Relaxed structures from a DFT study of gaseous ZrCl(OMe)3; name: chlorotrimethoxozirconium

They can include metastable forms and fragments. An ion may have rearranged or come apart. Learned potentials proposed many of the starting structures.

The neutral form of ZrCl(OMe)3 (3 C, 1 Cl, 9 H, 3 O and 1 Zr atoms, singlet), relaxed in ωB97X-D3(BJ):
17
pbc="F F F"
Zr -0.516 -0.47 0.533
Cl -1.922 -1.76 1.971
C -1.488 -0.769 -2.616
O -1.116 -0.671 -1.271
H -1.729 0.227 -3.025
H -0.668 -1.204 -3.214
H -2.376 -1.414 -2.72
C 2.623 -1.491 0.741
O 1.283 -1.095 0.689
H 3.264 -0.652 1.061
H 2.965 -1.834 -0.251
H 2.749 -2.32 1.458
C -0.613 2.738 1.339
O -0.607 1.371 1.041
H 0.403 3.084 1.593
H -0.976 3.321 0.475
H -1.275 2.938 2.198

The cation of ZrCl(OMe)3 (3 C, 1 Cl, 9 H, 3 O and 1 Zr atoms, charge +1, doublet), relaxed in ωB97X-D3(BJ):
17
pbc="F F F"
Zr -0.346 -0.304 0.351
Cl -2.055 -1.695 1.115
C -1.654 -0.927 -2.641
O -0.745 -0.321 -1.827
H -2.148 -0.119 -3.238
H -1.082 -1.449 -3.448
H -2.374 -1.578 -2.125
C 2.675 -1.445 0.921
O 1.365 -1.022 0.56
H 3.193 -0.633 1.452
H 3.23 -1.7 0.006
H 2.604 -2.331 1.568
C -0.532 2.766 1.491
O -0.525 1.472 0.898
H 0.455 2.976 1.928
H -0.759 3.511 0.716
H -1.303 2.8 2.274

The anion of ZrCl(OMe)3 (3 C, 1 Cl, 9 H, 3 O and 1 Zr atoms, charge -1, doublet), relaxed in ωB97X-D3(BJ):
17
pbc="F F F"
Zr -0.287 -0.275 -0.1
Cl -2.647 0.622 0.106
C -1.537 -0.769 -3.043
O -0.754 -0.958 -1.918
H -1.054 -0.082 -3.771
H -1.718 -1.728 -3.571
H -2.523 -0.336 -2.781
C 2.088 -1.714 1.423
O 1.221 -1.505 0.362
H 2.197 -0.806 2.053
H 3.1 -1.995 1.063
H 1.737 -2.536 2.083
C 0.027 2.446 1.629
O 0.291 1.169 1.167
H -1.053 2.687 1.566
H 0.338 2.562 2.689
H 0.575 3.217 1.044
